Relaxed surfaces of KEuF4 (Pnma)

Miller indices refer to the conventional cell with roughly a = 6.2 Å, b = 3.7 Å, c = 15.4 Å. A slab's termination, or an adsorbate's site, needn't be the most stable one. Unless it was free, the lattice is the bulk crystal's, which may come from another functional.

A (210) slab (20 Eu, 80 F and 20 K atoms, net moment 120 μB), relaxed in r2SCAN:
120
Lattice="9.585 0 0 0 15.3938 0 0 0 28.2683" pbc="T T F"
K 7.647 10.808 7.75
K 2.855 12.282 7.75
F 0.698 10.669 7.998
F 5.49 12.422 7.998
F 7.823 0.513 8.422
F 3.03 7.184 8.422
F 3.18 9.865 8.529
F 7.973 13.225 8.529
F 8.663 8.564 8.758
F 3.87 14.527 8.758
Eu 1.349 8.752 9
Eu 6.141 14.338 9
F 1.928 0.789 9.86
F 6.721 6.908 9.86
Eu 9.234 0.908 10.154
Eu 4.441 6.789 10.154
K 4.683 10.874 10.227
K 9.476 12.216 10.227
F 7.31 10.569 10.326
F 2.517 12.522 10.326
F 5.017 0.578 10.573
F 7.323 2.042 10.592
F 0.295 2.947 10.569
F 5.087 4.75 10.569
F 2.53 5.655 10.592
F 0.225 7.119 10.573
K 2.977 3.087 10.799
K 7.77 4.61 10.799
F 0.347 9.781 10.761
F 5.139 13.31 10.761
F 2.68 8.355 10.853
F 7.472 14.736 10.853
Eu 7.929 8.547 11.073
Eu 3.137 14.544 11.073
F 5.454 8.636 11.179
F 0.662 14.454 11.179
F 8.905 0.908 12.441
Eu 6.44 0.969 12.397
Eu 1.648 6.728 12.397
F 4.113 6.789 12.441
K 1.881 10.824 12.532
K 6.674 12.267 12.532
F 4.443 2.09 12.823
F 9.235 5.607 12.823
F 2.101 0.626 12.878
F 6.894 7.071 12.878
F 4.518 10.69 12.861
F 9.31 12.401 12.861
F 9.375 8.231 12.97
F 7.109 9.705 12.968
F 2.316 13.386 12.968
F 4.583 14.86 12.97
F 7.082 3.013 13.101
F 2.289 4.684 13.101
K 0.174 3.105 13.39
K 4.966 4.592 13.39
F 2.705 8.602 13.562
Eu 5.135 8.653 13.588
Eu 0.343 14.437 13.588
F 7.497 14.489 13.562
F 6.042 0.905 14.706
Eu 3.612 0.956 14.68
Eu 8.404 6.741 14.68
F 1.25 6.792 14.706
K 8.573 10.802 14.878
K 3.781 12.289 14.878
F 1.665 10.709 15.168
F 6.458 12.381 15.168
F 8.957 0.534 15.299
F 1.638 2.008 15.3
F 6.431 5.689 15.3
F 4.164 7.163 15.299
F 4.229 2.993 15.407
F 9.022 4.704 15.407
F 6.646 8.323 15.39
F 4.304 9.787 15.445
F 9.097 13.304 15.445
F 1.853 14.768 15.39
K 6.866 3.127 15.736
K 2.073 4.57 15.736
F 9.427 8.605 15.827
F 4.634 14.486 15.827
Eu 2.307 8.666 15.871
Eu 7.099 14.425 15.871
F 3.292 0.939 17.089
F 8.085 6.758 17.089
Eu 0.818 0.85 17.195
Eu 5.61 6.847 17.195
F 6.067 0.658 17.415
F 1.275 7.039 17.415
F 8.4 2.084 17.507
F 3.608 5.613 17.507
K 5.77 10.784 17.47
K 0.977 12.307 17.47
F 3.73 8.275 17.695
F 1.424 9.739 17.677
F 8.452 10.644 17.699
F 3.659 12.447 17.699
F 6.217 13.352 17.677
F 8.522 14.816 17.695
F 1.437 2.872 17.942
F 6.23 4.825 17.942
K 4.064 3.178 18.042
K 8.856 4.519 18.042
Eu 9.098 8.605 18.114
Eu 4.306 14.486 18.114
F 6.819 8.486 18.408
F 2.026 14.605 18.408
Eu 7.398 1.056 19.268
Eu 2.606 6.641 19.268
F 0.084 0.867 19.51
F 4.877 6.83 19.51
F 5.567 2.168 19.739
F 0.774 5.529 19.739
F 0.924 8.21 19.847
F 5.717 14.881 19.847
F 8.049 2.972 20.27
F 3.257 4.725 20.27
K 1.1 3.111 20.519
K 5.892 4.585 20.519

A (211) slab (20 Eu, 80 F and 20 K atoms, net moment 120 μB), relaxed in r2SCAN:
120
Lattice="9.585 0 0 2.8153 15.5735 0 0 0 27.1322" pbc="T T F"
F 8.49 2.039 7.109
F 9.865 9.659 7.159
K 8.73 4.496 7.904
F 2.938 3.086 8.003
F 1.68 0.215 8.143
F 3.083 8.165 8.093
F 1.374 5.797 8.308
F 8.329 7.206 8.253
Eu 10.438 7.94 8.279
Eu 9.07 0.585 8.498
K 4.046 5.613 8.51
K 10.221 11.762 8.618
F 10.349 14.561 8.784
F 6.578 5.25 8.932
K 5.35 13.154 9.043
F 5.635 7.991 9.067
F 3.243 11.563 9.165
F 5.125 1.331 9.401
F 5.792 10.717 9.402
F 8.158 13.233 9.518
Eu 2.879 1.668 9.56
F 11.082 9.534 9.716
F 0.556 2.191 9.833
Eu 4.045 9.482 9.789
F 7.702 1.252 10.208
Eu 7.207 6.978 10.311
F 3.043 15.116 10.332
F 9.74 7.424 10.414
F 6.378 15.14 10.427
Eu 8.743 15.083 10.514
F 3.36 3.466 10.721
K 5.993 3.549 10.846
F 5.163 6.093 10.95
K 1.222 5.108 11.034
F 8.224 5.1 10.972
F 2.905 7.677 11.097
K 7.383 11.262 11.258
K 2.557 12.777 11.485
F 5.332 8.84 11.615
F 10.027 11.198 11.557
F 3.028 10.282 11.726
F 8.309 8.923 11.835
F 5.259 12.925 11.754
F 2.11 1.146 11.858
Eu 9.324 1.182 11.996
Eu 10.681 9.032 11.997
F 7.878 13.729 12.199
F 10.317 15.064 12.258
F 4.98 0.753 12.402
F 7.32 2.186 12.671
F 6.894 6.975 12.728
Eu 5.927 14.741 12.823
F 10.003 3.087 12.853
Eu 4.515 6.992 12.921
F 3.532 14.798 12.9
F 2.558 5.753 13.148
K 3.075 3.205 13.3
F 5.168 4.84 13.317
F 9.776 7.212 13.395
K 7.795 4.69 13.533
K 4.605 10.884 13.599
F 2.624 8.362 13.737
F 7.233 10.734 13.815
K 9.325 12.369 13.832
F 9.842 9.82 13.985
F 8.868 0.776 14.232
Eu 7.885 8.582 14.212
Eu 6.474 0.832 14.309
F 2.398 12.487 14.279
F 5.507 8.599 14.404
F 5.08 13.388 14.461
F 7.421 14.82 14.73
F 2.083 0.51 14.874
F 4.522 1.845 14.933
Eu 1.719 6.541 15.135
Eu 3.077 14.392 15.136
F 4.091 6.651 15.297
F 10.29 14.428 15.274
F 7.141 2.649 15.379
F 9.372 5.291 15.406
F 7.068 6.733 15.517
K 9.844 2.796 15.647
F 2.373 4.376 15.575
K 5.017 4.312 15.874
F 9.495 7.897 16.035
K 11.178 10.466 16.098
F 7.237 9.481 16.183
F 4.177 10.473 16.16
K 6.407 12.025 16.286
F 9.041 12.108 16.411
Eu 3.657 0.491 16.618
F 6.022 0.434 16.705
F 2.661 8.149 16.719
F 9.357 0.458 16.801
Eu 5.193 8.595 16.822
F 4.698 14.321 16.924
Eu 8.355 6.092 17.343
F 11.845 13.382 17.299
F 1.318 6.04 17.416
F 4.242 2.341 17.614
Eu 9.521 13.906 17.572
F 6.608 4.856 17.73
F 7.275 14.242 17.732
F 9.157 4.01 17.968
K 7.05 2.42 18.089
F 6.766 7.582 18.066
F 5.823 10.324 18.2
F 2.052 1.012 18.348
K 2.179 3.812 18.514
K 8.354 9.961 18.622
Eu 3.33 14.988 18.635
F 11.027 9.776 18.825
Eu 1.962 7.634 18.853
F 4.071 8.368 18.879
F 9.317 7.409 19.04
F 10.721 15.359 18.989
F 9.462 12.487 19.129
K 3.67 11.077 19.228
F 2.536 5.914 19.973
F 3.91 13.534 20.023
